Relaxed crystal structures

Pb4(CO3)Cl6·H2O (P21/m), relaxed in r2SCAN+rVV10:
{"group": "P2_1/m", "cell": {"a": 4.176, "b": 9.162, "c": 16.496, "beta": 91.69}, "sites": [["Pb", "2e", 0.2407, 0.25, 0.4632], ["Pb", "2e", 0.2499, 0.25, 0.9856], ["Pb", "4f", 0.3067, 0.5119, 0.7675], ["H", "4f", 0.258, 0.6667, 0.3976], ["C", "2e", 0.9098, 0.25, 0.7446], ["O", "2e", 0.1732, 0.25, 0.7884], ["O", "2e", 0.7466, 0.25, 0.5655], ["O", "4f", 0.2093, 0.6273, 0.2788], ["Cl", "2e", 0.2142, 0.25, 0.2822], ["Cl", "2e", 0.7577, 0.25, 0.1043], ["Cl", "4f", 0.2607, 0.5495, 0.0862], ["Cl", "4f", 0.2666, 0.5296, 0.5869]]}

Pb4(CO3)I6·H2O (P21/m), relaxed in r2SCAN+rVV10:
{"group": "P2_1/m", "cell": {"a": 4.462, "b": 10.192, "c": 18.507, "beta": 90.08}, "sites": [["Pb", "2e", 0.2558, 0.25, 0.4522], ["Pb", "2e", 0.2578, 0.25, 0.9945], ["Pb", "4f", 0.2882, 0.4772, 0.7619], ["H", "4f", 0.2699, 0.6748, 0.4115], ["C", "2e", 0.8716, 0.25, 0.733], ["O", "2e", 0.1477, 0.25, 0.7574], ["O", "2e", 0.7439, 0.25, 0.5565], ["O", "4f", 0.2491, 0.6386, 0.2797], ["I", "2e", 0.2396, 0.25, 0.2817], ["I", "2e", 0.7521, 0.25, 0.1137], ["I", "4f", 0.2504, 0.558, 0.0916], ["I", "4f", 0.2508, 0.52, 0.5884]]}

Ge4(CO3)Br6·H2O (P21/m), relaxed in r2SCAN+rVV10:
{"group": "P2_1/m", "cell": {"a": 4.329, "b": 9.171, "c": 16.967, "beta": 93.43}, "sites": [["Ge", "2e", 0.3949, 0.25, 0.4239], ["Ge", "2e", 0.4151, 0.25, 0.9862], ["Ge", "4f", 0.4003, 0.4751, 0.7653], ["H", "4f", 0.362, 0.6658, 0.4228], ["C", "2e", 0.8955, 0.25, 0.7376], ["O", "2e", 0.1896, 0.25, 0.7564], ["O", "2e", 0.7136, 0.25, 0.5493], ["O", "4f", 0.2395, 0.6269, 0.2739], ["Br", "2e", 0.2531, 0.25, 0.2678], ["Br", "2e", 0.7932, 0.25, 0.0976], ["Br", "4f", 0.274, 0.5585, 0.091], ["Br", "4f", 0.2488, 0.5306, 0.5968]]}

Sn4(CO3)I6·H2O (P21/m), relaxed in r2SCAN+rVV10:
{"group": "P2_1/m", "cell": {"a": 4.498, "b": 10.13, "c": 18.554, "beta": 90.76}, "sites": [["Sn", "2e", 0.3316, 0.25, 0.4348], ["Sn", "2e", 0.3323, 0.25, 0.9943], ["Sn", "4f", 0.3358, 0.4659, 0.7625], ["H", "4f", 0.3172, 0.674, 0.4221], ["C", "2e", 0.8698, 0.25, 0.7329], ["O", "2e", 0.1554, 0.25, 0.7485], ["O", "2e", 0.7345, 0.25, 0.5488], ["O", "4f", 0.2564, 0.6383, 0.2757], ["I", "2e", 0.2524, 0.25, 0.2747], ["I", "2e", 0.7786, 0.25, 0.109], ["I", "4f", 0.2596, 0.5594, 0.0918], ["I", "4f", 0.2453, 0.5184, 0.5928]]}

Sn4(CO3)Br6·H2O (P21/m), relaxed in r2SCAN+rVV10:
{"group": "P2_1/m", "cell": {"a": 4.394, "b": 9.451, "c": 17.27, "beta": 91.37}, "sites": [["Sn", "2e", 0.343, 0.25, 0.4446], ["Sn", "2e", 0.3548, 0.25, 0.9939], ["Sn", "4f", 0.35, 0.4856, 0.7637], ["H", "4f", 0.299, 0.6685, 0.4112], ["C", "2e", 0.8874, 0.25, 0.7336], ["O", "2e", 0.1724, 0.25, 0.7565], ["O", "2e", 0.7356, 0.25, 0.5559], ["O", "4f", 0.2403, 0.6306, 0.2794], ["Br", "2e", 0.2407, 0.25, 0.2785], ["Br", "2e", 0.7834, 0.25, 0.1063], ["Br", "4f", 0.2682, 0.557, 0.0909], ["Br", "4f", 0.2596, 0.5247, 0.5905]]}

Pb4(CO3)Br6·H2O (P21/m), relaxed in r2SCAN+rVV10:
{"group": "P2_1/m", "cell": {"a": 4.277, "b": 9.552, "c": 17.276, "beta": 90.81}, "sites": [["Pb", "2e", 0.2463, 0.25, 0.4617], ["Pb", "2e", 0.2553, 0.25, 0.9904], ["Pb", "4f", 0.2923, 0.4985, 0.7641], ["H", "4f", 0.2637, 0.67, 0.4015], ["C", "2e", 0.8932, 0.25, 0.7378], ["O", "2e", 0.1614, 0.25, 0.7743], ["O", "2e", 0.7446, 0.25, 0.5635], ["O", "4f", 0.2269, 0.6318, 0.2816], ["Br", "2e", 0.2267, 0.25, 0.2833], ["Br", "2e", 0.755, 0.25, 0.1094], ["Br", "4f", 0.2555, 0.5537, 0.0894], ["Br", "4f", 0.2589, 0.526, 0.5866]]}

Ge4(CO3)Cl6·H2O (P21/m), relaxed in r2SCAN+rVV10:
{"group": "P2_1/m", "cell": {"a": 4.263, "b": 8.654, "c": 16.213, "beta": 93.05}, "sites": [["Ge", "2e", 0.4073, 0.25, 0.4402], ["Ge", "2e", 0.4213, 0.25, 0.9825], ["Ge", "4f", 0.43, 0.4972, 0.7702], ["H", "4f", 0.34, 0.6602, 0.4127], ["C", "2e", 0.9103, 0.25, 0.7417], ["O", "2e", 0.1953, 0.25, 0.7698], ["O", "2e", 0.7109, 0.25, 0.5542], ["O", "4f", 0.2279, 0.6203, 0.2759], ["Cl", "2e", 0.2335, 0.25, 0.2651], ["Cl", "2e", 0.7801, 0.25, 0.0903], ["Cl", "4f", 0.2734, 0.5562, 0.0909], ["Cl", "4f", 0.2695, 0.5395, 0.5945]]}

Sn4(CO3)Cl6·H2O (P21/m), relaxed in r2SCAN+rVV10:
{"group": "P2_1/m", "cell": {"a": 4.326, "b": 9.022, "c": 16.582, "beta": 91.98}, "sites": [["Sn", "2e", 0.3449, 0.25, 0.4479], ["Sn", "2e", 0.3656, 0.25, 0.9905], ["Sn", "4f", 0.3632, 0.4997, 0.766], ["H", "4f", 0.2898, 0.6647, 0.4072], ["C", "2e", 0.903, 0.25, 0.7376], ["O", "2e", 0.1864, 0.25, 0.7665], ["O", "2e", 0.7376, 0.25, 0.5579], ["O", "4f", 0.225, 0.6251, 0.2787], ["Cl", "2e", 0.2294, 0.25, 0.279], ["Cl", "2e", 0.7809, 0.25, 0.1003], ["Cl", "4f", 0.279, 0.5554, 0.0899], ["Cl", "4f", 0.2798, 0.5298, 0.591]]}
